Relaxed structures: Tl(0001) on ZrO2(101) (tetragonal zirconia structure)

The metal film is strained to fit the substrate, and the learned potential PET-MAD placed it. DFT then relaxed the substrate's upper half and the film's two nearest planes, with the rest of the film rigid.

The strained film alone (52 Tl atoms), relaxed in r2SCAN+rVV10:
52
Lattice="-6.3211 10.7805 0 -6.3211 -10.7805 0 0 0 30.0075" pbc="T T F"
Tl -4.697 -7.513 15.847
Tl -7.159 -5.029 15.813
Tl -3.738 -4.213 15.84
Tl -9.585 -2.551 15.834
Tl -6.172 -1.722 15.815
Tl -2.771 -0.899 15.829
Tl -12.01 -0.069 15.83
Tl -8.605 0.759 15.829
Tl -5.187 1.579 15.842
Tl -1.779 2.428 15.821
Tl -7.594 4.059 15.816
Tl -4.221 4.902 15.843
Tl -6.651 7.384 15.825
Tl -6.173 -8.871 18.546
Tl -8.605 -6.386 18.545
Tl -7.635 -3.065 18.543
Tl -0.834 -1.413 18.546
Tl -3.252 1.082 18.549
Tl -9.089 2.734 18.55
Tl -8.123 6.044 18.542
Tl -5.215 -5.545 18.551
Tl -4.237 -2.232 18.55
Tl -10.071 -0.582 18.551
Tl -6.664 0.245 18.552
Tl -5.692 3.563 18.555
Tl -4.72 6.884 18.552
Tl -4.708 -7.528 21.184
Tl -7.139 -5.04 21.184
Tl -3.735 -4.211 21.184
Tl -9.57 -2.552 21.184
Tl -6.167 -1.723 21.184
Tl -2.763 -0.894 21.184
Tl -12.002 -0.065 21.184
Tl -8.598 0.765 21.184
Tl -5.194 1.594 21.184
Tl -1.791 2.423 21.184
Tl -7.625 4.082 21.184
Tl -4.222 4.911 21.184
Tl -6.653 7.399 21.184
Tl -6.167 -8.91 23.943
Tl -8.598 -6.422 23.943
Tl -5.194 -5.593 23.943
Tl -7.625 -3.105 23.943
Tl -4.222 -2.276 23.943
Tl -10.057 -0.617 23.943
Tl -6.653 0.212 23.943
Tl -3.249 1.041 23.943
Tl -9.084 2.7 23.943
Tl -5.68 3.529 23.943
Tl -8.112 6.017 23.943
Tl -4.708 6.846 23.943
Tl -7.139 9.334 23.943

The substrate's slab alone (72 O and 36 Zr atoms), relaxed in r2SCAN+rVV10:
108
Lattice="-6.3211 10.7805 0 -6.3211 -10.7805 0 0 0 30.0075" pbc="T T F"
O -7.342 -8.796 5.5
O -7.342 -5.202 5.5
O -7.342 -1.609 5.5
O -1.021 -1.609 5.5
O -7.342 1.985 5.5
O -7.342 5.578 5.5
O -4.515 -7.143 5.751
O -4.515 -3.549 5.751
O -10.836 0.044 5.751
O -4.515 0.044 5.751
O -4.515 3.638 5.751
O -4.515 7.231 5.751
Zr -5.489 -8.908 6.36
Zr -5.489 -5.314 6.36
Zr -5.489 -1.721 6.36
Zr -5.489 1.873 6.36
Zr -5.489 5.466 6.36
Zr -5.489 9.06 6.36
Zr -8.568 -3.668 6.455
Zr -2.247 -3.668 6.455
Zr -8.568 -0.074 6.455
Zr -2.247 -0.074 6.455
Zr -8.568 3.52 6.455
Zr -2.247 3.519 6.455
O -9.403 -5.397 7.049
O -9.403 -1.803 7.049
O -3.082 -1.803 7.049
O -9.403 1.79 7.049
O -3.082 1.79 7.049
O -9.403 5.384 7.049
O -6.687 -7.078 7.276
O -6.687 -3.484 7.276
O -6.687 0.109 7.276
O -0.366 0.109 7.276
O -6.687 3.703 7.276
O -6.687 7.296 7.276
O -5.256 -8.886 8.438
O -5.257 -5.293 8.438
O -11.578 -1.7 8.438
O -5.256 -1.7 8.438
O -5.257 1.894 8.438
O -5.256 5.487 8.438
O -8.82 -3.594 8.737
O -2.499 -3.594 8.737
O -8.82 0 8.737
O -2.499 0 8.737
O -8.82 3.594 8.737
O -2.499 3.594 8.737
Zr -6.514 -7.187 9.327
Zr -3.353 -5.39 9.327
Zr -6.514 -3.594 9.327
Zr -9.674 -1.797 9.327
Zr -3.353 -1.797 9.327
Zr -6.514 0 9.327
Zr -0.193 0 9.327
Zr -9.674 1.797 9.327
Zr -3.353 1.797 9.327
Zr -6.514 3.594 9.327
Zr -3.353 5.39 9.327
Zr -6.514 7.187 9.327
O -7.405 -5.387 9.935
O -7.405 -1.793 9.935
O -1.084 -1.793 9.935
O -7.405 1.8 9.935
O -1.084 1.8 9.935
O -7.405 5.394 9.935
O -4.619 -7.09 10.213
O -4.619 -3.496 10.213
O -10.94 0.097 10.213
O -4.619 0.098 10.213
O -4.619 3.691 10.213
O -4.619 7.285 10.213
O -9.519 -5.284 11.379
O -3.198 -5.284 11.379
O -9.519 -1.69 11.379
O -3.198 -1.69 11.379
O -9.519 1.903 11.379
O -3.198 1.903 11.379
O -6.782 -7.188 11.605
O -6.782 -3.595 11.605
O -6.782 -0.001 11.605
O -0.461 -0.001 11.605
O -6.782 3.593 11.605
O -6.782 7.186 11.605
Zr -7.636 -5.45 12.194
Zr -7.636 -1.856 12.194
Zr -1.315 -1.856 12.194
Zr -7.636 1.737 12.194
Zr -1.315 1.737 12.194
Zr -7.636 5.331 12.194
Zr -4.395 -7.122 12.296
Zr -4.395 -3.528 12.296
Zr -10.716 0.065 12.296
Zr -4.395 0.065 12.296
Zr -4.395 3.659 12.296
Zr -4.395 7.252 12.296
O -5.363 -8.943 12.909
O -5.363 -5.35 12.909
O -5.363 -1.756 12.909
O -5.363 1.837 12.909
O -5.363 5.431 12.909
O -5.363 9.024 12.909
O -8.853 -3.426 13.143
O -2.532 -3.426 13.143
O -8.853 0.167 13.143
O -2.532 0.167 13.143
O -8.853 3.761 13.143
O -2.532 3.761 13.143

The strained film alone (52 Tl atoms), relaxed in r2SCAN+rVV10:
52
Lattice="-6.3211 10.7805 0 -6.3211 -10.7805 0 0 0 30.0075" pbc="T T F"
Tl -4.688 -7.553 15.467
Tl -7.119 -5.065 15.467
Tl -3.716 -4.236 15.467
Tl -9.551 -2.577 15.467
Tl -6.147 -1.748 15.467
Tl -2.743 -0.919 15.467
Tl -11.982 -0.089 15.467
Tl -8.578 0.74 15.467
Tl -5.174 1.569 15.467
Tl -1.771 2.398 15.467
Tl -7.606 4.057 15.467
Tl -4.202 4.886 15.467
Tl -6.633 7.374 15.467
Tl -6.158 -8.897 18.224
Tl -8.589 -6.409 18.224
Tl -5.185 -5.58 18.224
Tl -7.617 -3.092 18.224
Tl -4.213 -2.262 18.224
Tl -10.048 -0.604 18.224
Tl -6.644 0.225 18.224
Tl -3.241 1.054 18.224
Tl -9.075 2.713 18.224
Tl -5.672 3.542 18.224
Tl -8.103 6.03 18.224
Tl -4.699 6.859 18.224
Tl -7.13 9.347 18.224
Tl -4.688 -7.543 20.888
Tl -7.119 -5.055 20.888
Tl -3.716 -4.226 20.888
Tl -9.551 -2.568 20.888
Tl -6.147 -1.738 20.888
Tl -2.743 -0.909 20.888
Tl -11.982 -0.08 20.888
Tl -8.578 0.75 20.888
Tl -5.174 1.579 20.888
Tl -1.771 2.408 20.888
Tl -7.606 4.067 20.888
Tl -4.202 4.896 20.888
Tl -6.633 7.384 20.888
Tl -6.147 -8.925 23.646
Tl -8.578 -6.437 23.646
Tl -5.174 -5.608 23.646
Tl -7.606 -3.12 23.646
Tl -4.202 -2.291 23.646
Tl -10.037 -0.633 23.646
Tl -6.633 0.197 23.646
Tl -3.229 1.026 23.646
Tl -9.064 2.685 23.646
Tl -5.661 3.514 23.646
Tl -8.092 6.002 23.646
Tl -4.688 6.831 23.646
Tl -7.119 9.319 23.646
